Relaxed structures from a DFT study of the bcc W(110) / 1 atomic plane of hcp Ti(0001) / bcc W(110) junction

They can include metastable forms and reference structures, such as a clean host or a free molecule. Learned potentials proposed many of the starting structures, and made any amorphous part.

The stack (Ti14W150), relaxed in r2SCAN under constraints:
164
Lattice="7.764 0 0 0 13.6325 0 0 0 36" pbc="T T F"
W 3.882 0 6.5
W 6.47 0.909 6.5
W 1.294 1.818 6.5
W 3.882 2.727 6.5
W 6.47 3.635 6.5
W 1.294 4.544 6.5
W 3.882 5.453 6.5
W 6.47 6.362 6.5
W 1.294 7.271 6.5
W 3.882 8.179 6.5
W 6.47 9.088 6.5
W 1.294 9.997 6.5
W 3.882 10.906 6.5
W 6.47 11.815 6.5
W 1.294 12.724 6.5
W 0 0 8.747
W 2.588 0.909 8.747
W 5.176 1.818 8.747
W 0 2.727 8.747
W 2.588 3.635 8.747
W 5.176 4.544 8.747
W 0 5.453 8.747
W 2.588 6.362 8.747
W 5.176 7.271 8.747
W 0 8.179 8.747
W 2.588 9.088 8.747
W 5.176 9.997 8.747
W 0 10.906 8.747
W 2.588 11.815 8.747
W 5.176 12.724 8.747
W 3.881 -0.001 10.999
W 6.469 0.907 10.997
W 1.294 1.817 10.997
W 3.883 2.724 10.994
W 6.47 3.634 10.997
W 1.292 4.541 10.991
W 3.881 5.452 10.994
W 6.468 6.361 10.989
W 1.292 7.27 10.994
W 3.88 8.181 10.991
W 6.467 9.088 10.997
W 1.29 9.998 10.994
W 3.879 10.906 10.997
W 6.468 11.815 10.997
W 1.292 12.723 10.999
W 2.587 0.908 13.239
W 5.174 1.818 13.239
W 7.763 2.724 13.23
W 2.591 3.635 13.231
W 5.173 4.544 13.231
W 7.762 5.456 13.228
W 2.585 6.36 13.218
W 5.172 7.265 13.227
W 7.761 8.176 13.231
W 2.579 9.086 13.231
W 5.171 9.997 13.23
W 7.76 10.902 13.239
W 2.583 11.812 13.239
W 5.171 12.722 13.238
W 7.763 13.631 13.238
W 1.297 4.541 15.419
W 3.869 8.179 15.419
W 3.878 -0.001 15.473
W 6.47 0.91 15.468
W 1.301 1.823 15.47
W 3.884 2.748 15.475
W 6.483 3.641 15.463
W 3.857 5.478 15.488
W 6.465 6.36 15.469
W 1.31 7.242 15.489
W 6.447 9.078 15.463
W 1.282 9.972 15.475
W 3.865 10.897 15.47
W 6.46 11.81 15.468
W 1.288 12.72 15.473
Ti 7.76 0.008 17.726
Ti 2.594 0.936 17.726
Ti 5.193 1.815 17.726
Ti 0.031 2.783 17.726
Ti 2.641 3.83 17.726
Ti 5.322 4.513 17.726
Ti 0.205 5.556 17.726
Ti 4.955 7.159 17.726
Ti 7.602 8.202 17.726
Ti 2.519 8.886 17.726
Ti 5.129 9.933 17.726
Ti 7.731 10.901 17.726
Ti 2.566 11.78 17.726
Ti 5.164 12.707 17.726
W 6.464 0.906 19.984
W 1.295 1.819 19.983
W 3.878 2.744 19.977
W 6.477 3.638 19.99
W 1.291 4.537 20.034
W 3.85 5.474 19.964
W 6.459 6.356 19.984
W 1.303 7.238 19.964
W 3.863 8.175 20.034
W 6.441 9.074 19.99
W 1.276 9.968 19.978
W 3.859 10.893 19.983
W 6.454 11.806 19.984
W 1.282 12.716 19.98
W 3.872 13.628 19.98
W 2.577 0.903 22.214
W 5.164 1.813 22.214
W 7.753 2.719 22.223
W 2.581 3.63 22.222
W 5.163 4.539 22.222
W 7.752 5.451 22.225
W 2.575 6.355 22.234
W 5.163 7.26 22.225
W 7.751 8.171 22.222
W 2.569 9.081 22.222
W 5.161 9.992 22.223
W 7.75 10.898 22.214
W 2.573 11.807 22.214
W 5.161 12.717 22.215
W 7.753 13.626 22.215
W 6.456 0.9 24.455
W 1.281 1.81 24.455
W 3.87 2.718 24.459
W 6.457 3.627 24.456
W 1.28 4.534 24.462
W 3.868 5.445 24.459
W 6.456 6.354 24.464
W 1.28 7.263 24.459
W 3.868 8.175 24.462
W 6.455 9.081 24.456
W 1.277 9.991 24.459
W 3.867 10.899 24.455
W 6.455 11.809 24.455
W 1.279 12.717 24.454
W 3.868 13.625 24.454
W 2.572 0.901 26.706
W 5.16 1.809 26.706
W 7.748 2.718 26.706
W 2.572 3.627 26.706
W 5.16 4.536 26.706
W 7.748 5.445 26.706
W 2.572 6.354 26.706
W 5.16 7.262 26.706
W 7.748 8.171 26.706
W 2.572 9.08 26.706
W 5.16 9.989 26.706
W 7.748 10.898 26.706
W 2.572 11.807 26.706
W 5.16 12.715 26.706
W 7.748 13.624 26.706
W 6.454 0.901 28.953
W 1.278 1.809 28.953
W 3.866 2.718 28.953
W 6.454 3.627 28.953
W 1.278 4.536 28.953
W 3.866 5.445 28.953
W 6.454 6.354 28.953
W 1.278 7.262 28.953
W 3.866 8.171 28.953
W 6.454 9.08 28.953
W 1.278 9.989 28.953
W 3.866 10.898 28.953
W 6.454 11.807 28.953
W 1.278 12.715 28.953
W 3.866 13.624 28.953

One of the parted halves (Ti14W75), relaxed in r2SCAN with the first 30 atoms held:
89
Lattice="7.764 0 0 0 13.6325 0 0 0 36" pbc="T T F"
W 3.882 0 6.5
W 6.47 0.909 6.5
W 1.294 1.818 6.5
W 3.882 2.727 6.5
W 6.47 3.635 6.5
W 1.294 4.544 6.5
W 3.882 5.453 6.5
W 6.47 6.362 6.5
W 1.294 7.271 6.5
W 3.882 8.179 6.5
W 6.47 9.088 6.5
W 1.294 9.997 6.5
W 3.882 10.906 6.5
W 6.47 11.815 6.5
W 1.294 12.724 6.5
W 0 0 8.747
W 2.588 0.909 8.747
W 5.176 1.818 8.747
W 0 2.727 8.747
W 2.588 3.635 8.747
W 5.176 4.544 8.747
W 0 5.453 8.747
W 2.588 6.362 8.747
W 5.176 7.271 8.747
W 0 8.179 8.747
W 2.588 9.088 8.747
W 5.176 9.997 8.747
W 0 10.906 8.747
W 2.588 11.815 8.747
W 5.176 12.724 8.747
W 3.882 0 10.999
W 6.47 0.908 10.999
W 1.295 1.818 11
W 3.884 2.725 10.995
W 6.47 3.636 11
W 1.294 4.543 10.994
W 3.881 5.453 10.998
W 6.47 6.362 10.991
W 1.295 7.27 10.998
W 3.882 8.181 10.994
W 6.47 9.088 11.001
W 1.292 9.998 10.995
W 3.881 10.906 11
W 6.47 11.816 10.999
W 1.293 12.724 10.999
W 0.001 0 13.237
W 2.591 0.908 13.235
W 5.179 1.821 13.237
W 0.005 2.724 13.229
W 2.596 3.637 13.231
W 5.176 4.546 13.23
W 0.002 5.456 13.228
W 2.588 6.362 13.226
W 5.174 7.267 13.228
W 0 8.177 13.231
W 2.58 9.086 13.231
W 5.171 9.999 13.229
W 7.761 10.903 13.237
W 2.585 11.815 13.235
W 5.175 12.723 13.237
W 1.309 4.541 15.418
W 3.867 8.183 15.418
W 3.884 0.001 15.47
W 6.481 0.908 15.468
W 1.306 1.821 15.473
W 3.895 2.733 15.465
W 6.491 3.639 15.466
W 3.875 5.463 15.52
W 6.47 6.362 15.454
W 1.301 7.261 15.52
W 6.449 9.085 15.466
W 1.281 9.99 15.465
W 3.87 10.903 15.473
W 6.459 11.815 15.468
W 1.292 12.723 15.47
Ti 2.662 3.754 17.586
Ti 0.176 5.543 17.568
Ti 5 7.181 17.569
Ti 2.514 8.968 17.586
Ti 0.016 0.017 17.663
Ti 2.598 0.933 17.663
Ti 5.194 1.789 17.665
Ti 0.033 2.801 17.696
Ti 5.423 4.448 17.705
Ti 7.517 8.276 17.706
Ti 5.144 9.923 17.697
Ti 7.747 10.933 17.665
Ti 2.577 11.791 17.663
Ti 5.159 12.707 17.662

One of the parted halves (Ti14W75, net moment 14.8 μB), relaxed in r2SCAN with the first 30 atoms held:
89
Lattice="7.764 0 0 0 13.6325 0 0 0 36" pbc="T T F"
W 3.882 0 6.5
W 6.47 0.909 6.5
W 1.294 1.818 6.5
W 3.882 2.727 6.5
W 6.47 3.635 6.5
W 1.294 4.544 6.5
W 3.882 5.453 6.5
W 6.47 6.362 6.5
W 1.294 7.271 6.5
W 3.882 8.179 6.5
W 6.47 9.088 6.5
W 1.294 9.997 6.5
W 3.882 10.906 6.5
W 6.47 11.815 6.5
W 1.294 12.724 6.5
W 0 0 8.747
W 2.588 0.909 8.747
W 5.176 1.818 8.747
W 0 2.727 8.747
W 2.588 3.635 8.747
W 5.176 4.544 8.747
W 0 5.453 8.747
W 2.588 6.362 8.747
W 5.176 7.271 8.747
W 0 8.179 8.747
W 2.588 9.088 8.747
W 5.176 9.997 8.747
W 0 10.906 8.747
W 2.588 11.815 8.747
W 5.176 12.724 8.747
W 3.882 0 11.001
W 6.471 0.907 10.999
W 1.296 1.817 11.001
W 3.885 2.724 10.996
W 6.471 3.634 10.999
W 1.294 4.541 10.991
W 3.882 5.452 10.997
W 6.47 6.361 10.99
W 1.294 7.27 10.996
W 3.882 8.182 10.99
W 6.469 9.089 10.997
W 1.291 10 10.994
W 3.88 10.908 10.999
W 6.469 11.818 10.999
W 1.294 12.725 11
W 0.003 0.001 13.241
W 2.592 0.909 13.242
W 5.179 1.819 13.242
W 0.006 2.724 13.229
W 2.597 3.635 13.231
W 5.178 4.543 13.232
W 0.001 5.456 13.226
W 2.588 6.361 13.215
W 5.176 7.267 13.224
W 7.762 8.179 13.228
W 2.578 9.087 13.227
W 5.171 10.003 13.227
W 7.76 10.903 13.237
W 2.583 11.816 13.24
W 5.173 12.724 13.241
W 1.309 4.547 15.426
W 3.861 8.182 15.411
W 6.477 0.906 15.473
W 1.312 1.821 15.482
W 3.897 2.742 15.488
W 6.497 3.642 15.474
W 3.876 5.471 15.498
W 6.468 6.366 15.466
W 1.295 7.26 15.502
W 6.444 9.084 15.464
W 1.274 9.982 15.48
W 3.871 10.895 15.475
W 6.465 11.813 15.478
W 1.297 12.717 15.483
W 3.887 13.626 15.495
Ti 2.693 3.824 17.625
Ti 0.23 5.596 17.594
Ti 4.925 7.161 17.595
Ti 2.474 8.905 17.611
Ti 7.757 0 17.667
Ti 2.601 0.93 17.682
Ti 5.211 1.819 17.668
Ti 0.094 2.786 17.66
Ti 5.368 4.531 17.682
Ti 7.529 8.22 17.706
Ti 5.127 9.927 17.68
Ti 7.731 10.916 17.686
Ti 2.589 11.732 17.681
Ti 5.185 12.683 17.697

One of the parted halves (W75), relaxed in r2SCAN with the first 30 atoms held:
75
Lattice="7.764 0 0 0 13.6325 0 0 0 36" pbc="T T F"
W 2.572 0.901 26.706
W 5.16 1.809 26.706
W 7.748 2.718 26.706
W 2.572 3.627 26.706
W 5.16 4.536 26.706
W 7.748 5.445 26.706
W 2.572 6.354 26.706
W 5.16 7.262 26.706
W 7.748 8.171 26.706
W 2.572 9.08 26.706
W 5.16 9.989 26.706
W 7.748 10.898 26.706
W 2.572 11.807 26.706
W 5.16 12.715 26.706
W 7.748 13.624 26.706
W 6.454 0.901 28.953
W 1.278 1.809 28.953
W 3.866 2.718 28.953
W 6.454 3.627 28.953
W 1.278 4.536 28.953
W 3.866 5.445 28.953
W 6.454 6.354 28.953
W 1.278 7.262 28.953
W 3.866 8.171 28.953
W 6.454 9.08 28.953
W 1.278 9.989 28.953
W 3.866 10.898 28.953
W 6.454 11.807 28.953
W 1.278 12.715 28.953
W 3.866 13.624 28.953
W 6.455 0.9 20.042
W 1.279 1.81 20.042
W 3.867 2.718 20.043
W 6.455 3.627 20.043
W 1.278 4.537 20.043
W 3.867 5.445 20.042
W 6.455 6.353 20.042
W 1.278 7.263 20.042
W 3.866 8.171 20.043
W 6.454 9.08 20.042
W 1.278 9.989 20.042
W 3.867 10.898 20.042
W 6.455 11.807 20.042
W 1.278 12.716 20.043
W 3.867 13.624 20.042
W 2.572 0.901 22.209
W 5.161 1.809 22.209
W 7.749 2.718 22.209
W 2.572 3.627 22.209
W 5.16 4.536 22.209
W 7.748 5.445 22.209
W 2.573 6.354 22.209
W 5.16 7.262 22.209
W 7.749 8.171 22.209
W 2.572 9.08 22.209
W 5.161 9.989 22.209
W 7.748 10.898 22.209
W 2.573 11.807 22.209
W 5.16 12.715 22.209
W 7.749 13.624 22.209
W 6.454 0.901 24.459
W 1.278 1.809 24.459
W 3.866 2.718 24.459
W 6.454 3.627 24.459
W 1.278 4.536 24.459
W 3.866 5.445 24.459
W 6.454 6.354 24.459
W 1.278 7.263 24.459
W 3.866 8.171 24.459
W 6.454 9.08 24.459
W 1.278 9.989 24.459
W 3.866 10.898 24.459
W 6.454 11.807 24.459
W 1.278 12.715 24.459
W 3.866 13.624 24.459
